Relaxed structures: MgHfBi

Films of MgHfBi with (100) faces were cut to different thicknesses. Each has the bulk's composition, and bare surfaces. Indices refer to the conventional cell of the ordered crystal (P4/nmm). On the tetragonal axes of the simpler crystal in which Mg and Bi aren't told apart, (100) is of the type {110}. The in-plane lattice was held at the bulk's, and all atoms relaxed.

MgHfBi (P4/nmm), relaxed in r2SCAN+SOC:
{"group": "P4/nmm", "origin": 2, "cell": {"a": 4.354, "c": 7.544}, "sites": [["Bi", "2c", 0.25, 0.25, 0.2981], ["Hf", "2a", 0.25, 0.75, 0], ["Mg", "2c", 0.25, 0.25, 0.6942]]}

The (100) surface of MgHfBi (P4/nmm), 4.3 Å film, relaxed in r2SCAN:
6
Lattice="4.3548 0 0 0 7.5579 0 0 0 15.1654" pbc="T T F"
Bi 0 2.063 6.069
Hf 2.177 7.549 6.59
Mg 0 5.022 6.931
Mg 2.177 2.535 8.234
Hf 0 0.009 8.576
Bi 2.177 5.495 9.096

The (100) surface of MgHfBi (P4/nmm), 4.3 Å film, relaxed in PBEsol:
6
Lattice="4.3307 0 0 0 7.4974 0 0 0 15.1654" pbc="T T F"
Bi 0 2.007 6.058
Hf 2.165 7.49 6.591
Mg 0 5.002 6.871
Mg 2.165 2.496 8.294
Hf 0 0.008 8.574
Bi 2.165 5.49 9.107

The (100) surface of MgHfBi (P4/nmm), 4.3 Å film, relaxed in r2SCAN+SOC:
6
Lattice="4.3545 0 0 0 7.5433 0 0 0 15.1654" pbc="T T F"
Bi 0 2.055 6.072
Hf 2.177 7.513 6.594
Mg 0 5.032 6.908
Mg 2.177 2.511 8.257
Hf 0 0.03 8.572
Bi 2.177 5.489 9.093

The (100) surface of MgHfBi (P4/nmm), 6.5 Å film, relaxed in r2SCAN:
9
Lattice="4.3548 0 0 0 7.5579 0 0 0 17.3307" pbc="T T F"
Bi 0 2.134 6.286
Mg 0 5.174 6.505
Hf 2.177 0.1 6.613
Hf 0 0.056 8.665
Mg 2.177 2.405 8.665
Bi 2.177 5.342 8.665
Hf 2.177 0.1 10.718
Mg 0 5.174 10.826
Bi 0 2.134 11.045

The (100) surface of MgHfBi (P4/nmm), 6.5 Å film, relaxed in PBEsol:
9
Lattice="4.3307 0 0 0 7.4974 0 0 0 17.3307" pbc="T T F"
Bi 0 2.116 6.307
Mg 0 5.156 6.489
Hf 2.165 0.091 6.635
Hf 0 0.042 8.665
Mg 2.165 2.379 8.665
Bi 2.165 5.291 8.665
Hf 2.165 0.091 10.696
Mg 0 5.156 10.842
Bi 0 2.116 11.024

The (100) surface of MgHfBi (P4/nmm), 6.5 Å film, relaxed in r2SCAN+SOC:
9
Lattice="4.3545 0 0 0 7.5433 0 0 0 17.3307" pbc="T T F"
Bi 0 2.132 6.28
Mg 0 5.178 6.484
Hf 2.177 0.098 6.615
Hf 0 0.045 8.665
Mg 2.177 2.393 8.665
Bi 2.177 5.322 8.665
Hf 2.177 0.098 10.716
Mg 0 5.178 10.846
Bi 0 2.132 11.051

The (100) surface of MgHfBi (P4/nmm), 8.7 Å film, relaxed in r2SCAN:
12
Lattice="4.3548 0 0 0 7.5579 0 0 0 19.4961" pbc="T T F"
Bi 0 2.001 6.215
Mg 0 5.083 6.552
Hf 2.177 7.538 6.617
Mg 2.177 2.338 8.481
Bi 2.177 5.276 8.743
Hf 0 7.531 8.708
Hf 2.177 0.027 10.788
Bi 0 2.282 10.753
Mg 0 5.22 11.015
Hf 0 0.02 12.879
Mg 2.177 2.475 12.944
Bi 2.177 5.556 13.281

The (100) surface of MgHfBi (P4/nmm), 8.7 Å film, relaxed in PBEsol:
12
Lattice="4.3307 0 0 0 7.4974 0 0 0 19.4961" pbc="T T F"
Bi 0 1.944 6.221
Mg 0 5.024 6.565
Hf 2.165 7.432 6.649
Mg 2.165 2.301 8.463
Hf 0 7.457 8.715
Bi 2.165 5.218 8.778
Bi 0 2.279 10.718
Hf 2.165 0.04 10.781
Mg 0 5.197 11.033
Hf 0 0.065 12.847
Mg 2.165 2.473 12.931
Bi 2.165 5.553 13.275

The (100) surface of MgHfBi (P4/nmm), 8.7 Å film, relaxed in r2SCAN+SOC:
12
Lattice="4.3545 0 0 0 7.5433 0 0 0 19.4961" pbc="T T F"
Bi 0 2.007 6.213
Mg 0 5.099 6.529
Hf 2.177 7.532 6.617
Mg 2.177 2.331 8.495
Bi 2.177 5.266 8.734
Hf 0 7.52 8.706
Hf 2.177 0.023 10.79
Bi 0 2.277 10.762
Mg 0 5.212 11.001
Hf 0 0.011 12.879
Mg 2.177 2.444 12.967
Bi 2.177 5.536 13.283

The (100) surface of MgHfBi (P4/nmm), 10.8 Å film, relaxed in r2SCAN:
15
Lattice="4.3548 0 0 0 7.5579 0 0 0 21.6614" pbc="T T F"
Bi 0 2.061 6.223
Mg 0 5.182 6.456
Hf 2.177 0.082 6.588
Mg 2.177 2.376 8.56
Hf 0 0.03 8.707
Bi 2.177 5.346 8.651
Hf 2.177 0.029 10.831
Bi 0 2.293 10.831
Mg 0 5.259 10.831
Hf 0 0.03 12.955
Bi 2.177 5.346 13.011
Mg 2.177 2.376 13.102
Hf 2.177 0.082 15.073
Mg 0 5.182 15.205
Bi 0 2.061 15.439

The (100) surface of MgHfBi (P4/nmm), 10.8 Å film, relaxed in PBEsol:
15
Lattice="4.3307 0 0 0 7.4974 0 0 0 21.6614" pbc="T T F"
Bi 0 2.039 6.249
Mg 0 5.158 6.459
Hf 2.165 0.07 6.623
Mg 2.165 2.354 8.571
Hf 0 0.026 8.721
Bi 2.165 5.301 8.67
Hf 2.165 0.033 10.831
Bi 0 2.277 10.831
Mg 0 5.226 10.831
Hf 0 0.026 12.94
Bi 2.165 5.301 12.991
Mg 2.165 2.354 13.091
Hf 2.165 0.07 15.038
Mg 0 5.158 15.203
Bi 0 2.039 15.413

The (100) surface of MgHfBi (P4/nmm), 10.8 Å film, relaxed in r2SCAN+SOC:
15
Lattice="4.3545 0 0 0 7.5433 0 0 0 21.6614" pbc="T T F"
Bi 0 2.062 6.22
Mg 0 5.19 6.441
Hf 2.177 0.079 6.589
Mg 2.177 2.365 8.567
Bi 2.177 5.329 8.648
Hf 0 0.027 8.705
Hf 2.177 0.024 10.831
Bi 0 2.286 10.831
Mg 0 5.248 10.831
Hf 0 0.027 12.956
Bi 2.177 5.329 13.014
Mg 2.177 2.365 13.094
Hf 2.177 0.079 15.073
Mg 0 5.19 15.221
Bi 0 2.062 15.442
